Relaxed structures from a DFT study of gaseous OsS2; name: osmium disulfide

They can include metastable forms and fragments. An ion may have rearranged or come apart. Learned potentials proposed many of the starting structures.

The neutral form of OsS2 (1 Os and 2 S atoms, triplet), relaxed in ωB97X-D3(BJ):
3
pbc="F F F"
Os 0.277 0.558 0.231
S -1.636 0.096 0.777
S 1.358 -0.654 -1.008

The cation of OsS2 (1 Os and 2 S atoms, charge +1, doublet), relaxed in ωB97X-D3(BJ):
3
pbc="F F F"
Os -0.684 0.325 0.143
S 1.047 1.32 -0.068
S -0.363 -1.645 -0.075

The anion of OsS2 (1 Os and 2 S atoms, charge -1, doublet), relaxed in ωB97X-D3(BJ):
3
pbc="F F F"
Os 0.14 0.297 0.131
S -1.803 0.234 0.914
S 1.663 -0.53 -1.045
